Relaxed structures: R-3m NaScO2(0001) on I-42d CuInS2(101)

8 cells of NaScO2(0001) on 2 of CuInS2(101), with [1-100] along [010]; the film is strained by +0.6% and −1.8% in the plane and +0.4% along its normal. The learned potential PET-MAD placed the film on the substrate, for up to three pairs of terminations. DFT then relaxed up to 6 Å on each side of the interface, with the rest of the substrate held and the rest of the film rigid, and the same atoms of each slab alone.

The interface (20 Cu, 20 In, 32 Na, 64 O, 40 S and 32 Sc atoms), relaxed in r2SCAN+rVV10:
208
Lattice="5.4971 0 0 0 12.3887 0 0 0 60.48" pbc="T T F"
S 1.465 2.058 6.891
S 4.213 8.253 6.891
Cu 5.491 0.662 7.527
Cu 2.743 6.857 7.527
Cu 0.31 3.42 8.178
Cu 3.058 9.614 8.178
S 1.242 5.568 8.358
S 3.99 11.762 8.358
In 2.645 1.441 8.938
In 5.393 7.635 8.938
S 4.224 3.237 9.722
S 1.476 9.432 9.722
In 2.75 5.154 10.307
In 0.001 11.348 10.307
S 1.394 0.859 11.046
S 4.143 7.053 11.046
Cu 0.013 2.629 11.529
Cu 2.761 8.823 11.529
S 1.215 4.486 12.14
S 3.963 10.68 12.14
Cu 2.748 0.145 12.756
Cu 0 6.339 12.756
S 4.123 1.927 13.229
S 1.374 8.122 13.229
In 2.748 3.852 13.988
In 0 10.046 13.988
S 4.282 5.705 14.604
S 1.534 11.899 14.604
In 0 1.364 15.219
In 2.748 7.559 15.219
S 1.374 3.289 15.978
S 4.123 9.483 15.978
Cu 0 5.071 16.451
Cu 2.748 11.266 16.451
S 3.963 0.73 17.067
S 1.215 6.925 17.067
Cu 2.748 2.584 17.683
Cu 0 8.778 17.683
S 4.123 4.367 18.155
S 1.374 10.561 18.155
In 0 0.097 18.914
In 2.748 6.291 18.914
S 1.534 1.95 19.53
S 4.282 8.144 19.53
In 0 3.803 20.146
In 2.748 9.998 20.146
S 1.374 5.728 20.904
S 4.123 11.922 20.904
Cu 2.748 1.316 21.377
Cu 0 7.51 21.377
S 3.963 3.17 21.993
S 1.215 9.364 21.993
Cu 2.748 5.023 22.609
Cu 0 11.217 22.609
S 1.374 0.611 23.082
S 4.123 6.806 23.082
In 0 2.536 23.84
In 2.748 8.73 23.84
S 1.534 4.389 24.456
S 4.282 10.584 24.456
In 2.748 0.048 25.072
In 0 6.243 25.072
S 4.106 1.976 25.817
S 1.383 8.155 25.84
Cu 2.765 3.791 26.346
Cu 5.486 9.941 26.326
S 1.195 11.822 26.88
S 3.995 5.632 26.956
Cu 5.38 1.2 27.625
Cu 2.723 7.473 27.606
S 1.203 3.093 27.897
S 4.161 9.206 28.01
In 2.683 11.056 28.738
In 0.111 5.184 28.861
In 3.28 2.638 29.069
S 4.252 0.476 29.482
S 1.634 6.938 29.543
In 5.402 8.696 30.249
S 4.196 4.237 30.612
S 1.31 10.687 30.678
Na 2.683 5.978 32.449
Na 2.701 9.117 32.518
Na 2.739 12.187 32.518
Na 2.688 2.896 32.578
O 3.636 1.347 33.914
O 3.628 4.443 33.919
O 3.638 7.539 33.861
O 3.647 10.64 33.908
O 0.985 2.891 34.005
O 0.986 5.985 33.965
O 0.978 9.085 33.963
O 0.995 12.193 34.005
Sc 4.638 5.985 34.916
Sc 4.637 9.09 34.933
Sc 4.645 12.189 34.944
Sc 4.639 2.895 34.951
Sc 1.848 7.532 35.048
Sc 1.855 1.344 35.094
Sc 1.853 4.446 35.081
Sc 1.857 10.642 35.067
O 0.007 1.345 36.133
O 0.007 4.454 36.119
O 2.804 6.005 36.148
O 0.01 7.539 36.1
O 2.804 9.078 36.139
O 0.014 10.626 36.115
O 2.803 2.898 36.174
O 2.807 12.176 36.168
Na 3.712 1.344 37.704
Na 0.933 2.896 37.719
Na 3.713 4.448 37.697
Na 0.932 5.995 37.71
Na 3.712 7.536 37.689
Na 0.937 9.083 37.708
Na 3.713 10.632 37.696
Na 0.934 12.181 37.718
O 1.861 1.344 39.292
O 4.61 2.893 39.292
O 1.861 4.441 39.292
O 4.61 5.99 39.292
O 1.861 7.539 39.292
O 4.61 9.087 39.292
O 1.861 10.636 39.292
O 4.61 12.184 39.292
Sc 0.031 1.344 40.408
Sc 2.78 2.893 40.408
Sc 0.031 4.441 40.408
Sc 2.78 5.99 40.408
Sc 0.031 7.538 40.408
Sc 2.78 9.087 40.408
Sc 0.031 10.636 40.408
Sc 2.78 12.184 40.408
O 3.698 1.344 41.525
O 0.949 2.893 41.525
O 3.698 4.441 41.525
O 0.949 5.99 41.525
O 3.698 7.538 41.525
O 0.949 9.087 41.525
O 3.698 10.636 41.525
O 0.949 12.184 41.525
Na 1.863 1.344 43.095
Na 4.612 2.893 43.095
Na 1.863 4.442 43.095
Na 4.612 5.99 43.095
Na 1.863 7.539 43.095
Na 4.612 9.087 43.095
Na 1.863 10.636 43.095
Na 4.612 12.185 43.095
O 0.029 1.344 44.665
O 2.777 2.893 44.665
O 0.029 4.441 44.665
O 2.777 5.99 44.665
O 0.029 7.539 44.665
O 2.777 9.087 44.665
O 0.029 10.636 44.665
O 2.777 12.184 44.665
Sc 3.696 1.344 45.781
Sc 0.948 2.893 45.781
Sc 3.696 4.441 45.781
Sc 0.948 5.99 45.781
Sc 3.696 7.538 45.781
Sc 0.948 9.087 45.781
Sc 3.696 10.636 45.781
Sc 0.948 12.184 45.781
O 1.865 1.344 46.898
O 4.614 2.893 46.898
O 1.865 4.441 46.898
O 4.614 5.99 46.898
O 1.865 7.538 46.898
O 4.614 9.087 46.898
O 1.865 10.636 46.898
O 4.614 12.184 46.898
Na 0.04 1.345 48.467
Na 2.765 2.893 48.488
Na 0.04 4.442 48.467
Na 2.765 5.99 48.488
Na 0.04 7.539 48.467
Na 2.765 9.088 48.488
Na 0.04 10.636 48.467
Na 2.765 12.185 48.488
O 3.67 1.345 50.012
O 0.968 2.894 50.04
O 3.67 4.442 50.012
O 0.968 5.991 50.04
O 3.67 7.539 50.012
O 0.968 9.088 50.04
O 3.67 10.636 50.012
O 0.968 12.185 50.04
Sc 4.627 2.895 51.075
Sc 4.627 5.992 51.075
Sc 4.627 9.09 51.075
Sc 4.627 12.187 51.075
Sc 1.832 1.347 51.215
Sc 1.832 4.444 51.215
Sc 1.832 7.541 51.215
Sc 1.832 10.638 51.215
O 5.494 1.346 52.18
O 5.494 4.443 52.18
O 5.494 7.54 52.18
O 5.494 10.637 52.18
O 2.831 2.896 52.275
O 2.831 5.993 52.275
O 2.831 9.09 52.275
O 2.831 12.187 52.275
Na 3.778 1.346 53.578
Na 3.778 4.444 53.578
Na 3.778 7.541 53.578
Na 3.778 10.638 53.578

The strained slab of R-3m NaScO2(0001) alone (32 Na, 64 O and 32 Sc atoms), relaxed in r2SCAN+rVV10:
128
Lattice="5.4971 0 0 0 12.3887 0 0 0 34.56" pbc="T T F"
Na 2.695 2.883 6.806
Na 2.695 5.98 6.806
Na 2.695 9.078 6.806
Na 2.695 12.175 6.806
O 3.642 1.335 8.06
O 3.642 4.432 8.061
O 3.642 7.529 8.06
O 3.642 10.626 8.061
O 0.982 2.884 8.162
O 0.982 5.981 8.162
O 0.982 9.078 8.162
O 0.982 12.175 8.162
Sc 4.644 2.884 9.134
Sc 4.644 5.981 9.134
Sc 4.644 9.078 9.134
Sc 4.644 12.175 9.134
Sc 1.848 1.335 9.28
Sc 1.848 4.432 9.28
Sc 1.848 7.529 9.28
Sc 1.848 10.626 9.28
O 0.008 1.335 10.302
O 2.807 2.883 10.336
O 0.008 4.432 10.302
O 2.807 5.981 10.336
O 0.008 7.529 10.302
O 2.807 9.078 10.336
O 0.008 10.626 10.302
O 2.807 12.175 10.336
Na 3.709 1.335 11.886
Na 0.933 2.883 11.91
Na 3.709 4.432 11.886
Na 0.932 5.98 11.91
Na 3.709 7.53 11.887
Na 0.933 9.078 11.91
Na 3.71 10.626 11.886
Na 0.933 12.175 11.91
O 1.86 1.335 13.479
O 4.608 2.884 13.479
O 1.86 4.432 13.479
O 4.608 5.981 13.479
O 1.86 7.529 13.479
O 4.608 9.078 13.479
O 1.86 10.627 13.479
O 4.608 12.175 13.479
Sc 0.03 1.335 14.595
Sc 2.778 2.884 14.595
Sc 0.03 4.432 14.595
Sc 2.778 5.981 14.595
Sc 0.03 7.529 14.595
Sc 2.778 9.078 14.595
Sc 0.03 10.626 14.595
Sc 2.778 12.175 14.595
O 3.696 1.335 15.712
O 0.948 2.883 15.712
O 3.696 4.432 15.712
O 0.948 5.98 15.712
O 3.696 7.529 15.712
O 0.948 9.078 15.712
O 3.696 10.626 15.712
O 0.948 12.175 15.712
Na 1.862 1.335 17.282
Na 4.611 2.884 17.282
Na 1.862 4.432 17.282
Na 4.611 5.981 17.282
Na 1.862 7.53 17.282
Na 4.611 9.078 17.282
Na 1.862 10.627 17.282
Na 4.611 12.175 17.282
O 0.027 1.335 18.852
O 2.776 2.884 18.852
O 0.027 4.432 18.852
O 2.776 5.981 18.852
O 0.027 7.529 18.852
O 2.776 9.078 18.852
O 0.027 10.627 18.852
O 2.776 12.175 18.852
Sc 3.695 1.335 19.968
Sc 0.946 2.884 19.968
Sc 3.695 4.432 19.968
Sc 0.946 5.981 19.968
Sc 3.695 7.529 19.968
Sc 0.946 9.078 19.968
Sc 3.695 10.626 19.968
Sc 0.946 12.175 19.968
O 1.864 1.335 21.085
O 4.613 2.883 21.085
O 1.864 4.432 21.085
O 4.613 5.98 21.085
O 1.864 7.529 21.085
O 4.613 9.078 21.085
O 1.864 10.626 21.085
O 4.613 12.175 21.085
Na 0.039 1.335 22.654
Na 2.764 2.884 22.675
Na 0.039 4.433 22.654
Na 2.764 5.981 22.675
Na 0.039 7.53 22.654
Na 2.764 9.078 22.675
Na 0.039 10.627 22.654
Na 2.764 12.175 22.675
O 3.668 1.336 24.199
O 0.967 2.885 24.227
O 3.668 4.433 24.199
O 0.967 5.982 24.227
O 3.668 7.53 24.199
O 0.967 9.079 24.227
O 3.668 10.627 24.199
O 0.967 12.176 24.227
Sc 4.625 2.886 25.262
Sc 4.625 5.983 25.262
Sc 4.625 9.08 25.262
Sc 4.625 12.178 25.262
Sc 1.831 1.337 25.402
Sc 1.831 4.435 25.402
Sc 1.831 7.532 25.402
Sc 1.831 10.629 25.402
O 5.493 1.337 26.367
O 5.493 4.434 26.367
O 5.493 7.531 26.367
O 5.493 10.628 26.367
O 2.829 2.886 26.462
O 2.829 5.983 26.462
O 2.829 9.081 26.462
O 2.829 12.178 26.462
Na 3.777 1.337 27.765
Na 3.777 4.434 27.765
Na 3.777 7.531 27.765
Na 3.777 10.629 27.765

The interface (20 Cu, 20 In, 32 Na, 64 O, 40 S and 32 Sc atoms), relaxed in r2SCAN+rVV10:
208
Lattice="5.4971 0 0 0 12.3887 0 0 0 60.48" pbc="T T F"
S 1.353 5.666 6.809
S 4.101 11.86 6.809
S 4.359 3.288 8.01
S 1.611 9.483 8.01
In 3.139 1.217 8.094
In 0.39 7.411 8.094
In 2.766 5.019 8.674
In 0.017 11.214 8.674
S 1.266 0.827 9.591
S 4.014 7.021 9.591
Cu 5.394 2.672 9.949
Cu 2.646 8.867 9.949
S 1.237 4.461 10.593
S 3.985 10.655 10.593
Cu 2.767 0.115 11.195
Cu 0.018 6.309 11.195
S 4.109 1.922 11.705
S 1.361 8.117 11.705
In 2.748 3.852 12.453
In 0 10.046 12.453
S 4.282 5.705 13.069
S 1.534 11.899 13.069
In 0 1.364 13.685
In 2.748 7.559 13.685
S 1.374 3.289 14.443
S 4.123 9.483 14.443
Cu 0 5.071 14.916
Cu 2.748 11.266 14.916
S 3.963 0.73 15.532
S 1.215 6.925 15.532
Cu 2.748 2.584 16.148
Cu 0 8.778 16.148
S 4.123 4.367 16.621
S 1.374 10.561 16.621
In 0 0.097 17.379
In 2.748 6.291 17.379
S 1.534 1.95 17.995
S 4.282 8.144 17.995
In 0 3.803 18.611
In 2.748 9.998 18.611
S 1.374 5.728 19.37
S 4.123 11.922 19.37
Cu 2.748 1.316 19.843
Cu 0 7.51 19.843
S 3.963 3.17 20.458
S 1.215 9.364 20.458
Cu 2.748 5.023 21.074
Cu 0 11.217 21.074
S 1.374 0.611 21.547
S 4.123 6.806 21.547
In 0 2.536 22.306
In 2.748 8.73 22.306
S 1.534 4.389 22.921
S 4.282 10.584 22.921
In 2.748 0.048 23.537
In 0 6.243 23.537
S 4.123 1.972 24.296
S 1.374 8.167 24.296
Cu 2.748 3.755 24.769
Cu 0 9.95 24.769
S 3.963 5.609 25.385
S 1.215 11.803 25.385
Cu 0.005 1.269 25.983
Cu 2.756 7.47 25.991
S 1.383 3.044 26.451
S 4.143 9.235 26.484
In 0.032 4.984 27.186
In 2.739 11.135 27.222
S 4.246 0.656 27.814
S 1.519 6.875 27.853
In 2.672 2.477 28.509
In 5.407 8.674 28.56
S 4.049 4.495 29.177
Cu 0.351 0.478 29.317
S 1.274 10.707 29.252
Cu 3.089 6.604 29.38
Cu 0.053 3.137 29.873
Cu 2.745 9.484 30.22
S 1.548 1.818 30.613
S 4.231 8.018 30.625
Na 0.074 0.378 32.682
Na 0.091 3.462 32.722
Na 0.094 6.553 32.668
Na 0.074 9.65 32.66
O 1.022 1.915 34.023
O 1.028 5.014 34.001
O 1.031 8.111 33.983
O 1.021 11.209 33.984
O 3.865 0.373 34.089
O 3.866 3.464 34.1
O 3.871 6.558 34.085
O 3.864 9.663 34.072
Sc 2.03 6.564 35.046
Sc 2.026 9.66 35.037
Sc 2.026 0.368 35.051
Sc 2.029 3.466 35.064
Sc 4.733 1.916 35.207
Sc 4.735 5.017 35.198
Sc 4.735 8.111 35.178
Sc 4.732 11.208 35.184
O 2.89 1.913 36.235
O 2.892 5.019 36.23
O 2.894 8.115 36.215
O 2.89 11.204 36.218
O 0.189 0.36 36.267
O 0.19 3.469 36.274
O 0.193 6.569 36.26
O 0.191 9.659 36.252
Na 3.816 0.364 37.826
Na 1.097 1.915 37.81
Na 3.818 3.468 37.83
Na 1.098 5.019 37.808
Na 3.818 6.568 37.824
Na 1.099 8.114 37.801
Na 3.818 9.661 37.82
Na 1.097 11.206 37.802
O 1.995 0.369 39.401
O 4.744 1.918 39.401
O 1.995 3.467 39.401
O 4.744 5.015 39.401
O 1.995 6.564 39.401
O 4.744 8.112 39.401
O 1.995 9.661 39.401
O 4.744 11.21 39.401
Sc 0.165 0.369 40.517
Sc 2.914 1.918 40.517
Sc 0.165 3.466 40.517
Sc 2.914 5.015 40.517
Sc 0.165 6.564 40.517
Sc 2.914 8.112 40.517
Sc 0.165 9.661 40.517
Sc 2.914 11.209 40.517
O 3.832 0.369 41.634
O 1.083 1.918 41.634
O 3.832 3.466 41.634
O 1.083 5.015 41.634
O 3.832 6.563 41.634
O 1.083 8.112 41.634
O 3.832 9.661 41.634
O 1.083 11.209 41.634
Na 1.998 0.37 43.204
Na 4.746 1.918 43.204
Na 1.998 3.467 43.204
Na 4.746 5.015 43.204
Na 1.998 6.564 43.204
Na 4.746 8.113 43.204
Na 1.998 9.661 43.204
Na 4.746 11.21 43.204
O 0.163 0.369 44.774
O 2.911 1.918 44.774
O 0.163 3.467 44.774
O 2.911 5.015 44.774
O 0.163 6.564 44.774
O 2.911 8.112 44.774
O 0.163 9.661 44.774
O 2.911 11.21 44.774
Sc 3.83 0.369 45.89
Sc 1.082 1.918 45.89
Sc 3.83 3.466 45.89
Sc 1.082 5.015 45.89
Sc 3.83 6.564 45.89
Sc 1.082 8.112 45.89
Sc 3.83 9.661 45.89
Sc 1.082 11.209 45.89
O 2 0.369 47.007
O 4.748 1.918 47.007
O 2 3.466 47.007
O 4.748 5.015 47.007
O 2 6.563 47.007
O 4.748 8.112 47.007
O 2 9.661 47.007
O 4.748 11.209 47.007
Na 0.151 0.37 48.597
Na 2.923 1.919 48.576
Na 0.151 3.467 48.597
Na 2.923 5.016 48.576
Na 0.151 6.564 48.597
Na 2.923 8.113 48.576
Na 0.151 9.661 48.597
Na 2.923 11.21 48.576
O 3.851 0.37 50.149
O 1.055 1.919 50.121
O 3.851 3.468 50.149
O 1.055 5.016 50.121
O 3.851 6.565 50.149
O 1.055 8.113 50.121
O 3.851 9.662 50.149
O 1.055 11.21 50.121
Sc 2.012 0.372 51.184
Sc 2.012 3.469 51.184
Sc 2.012 6.566 51.184
Sc 2.012 9.663 51.184
Sc 4.715 1.92 51.324
Sc 4.715 5.018 51.324
Sc 4.715 8.115 51.324
Sc 4.715 11.212 51.324
O 2.88 1.92 52.289
O 2.88 5.017 52.289
O 2.88 8.114 52.289
O 2.88 11.211 52.289
O 0.216 0.372 52.383
O 0.216 3.469 52.383
O 0.216 6.566 52.383
O 0.216 9.664 52.383
Na 1.164 1.92 53.687
Na 1.164 5.017 53.687
Na 1.164 8.114 53.687
Na 1.164 11.211 53.687
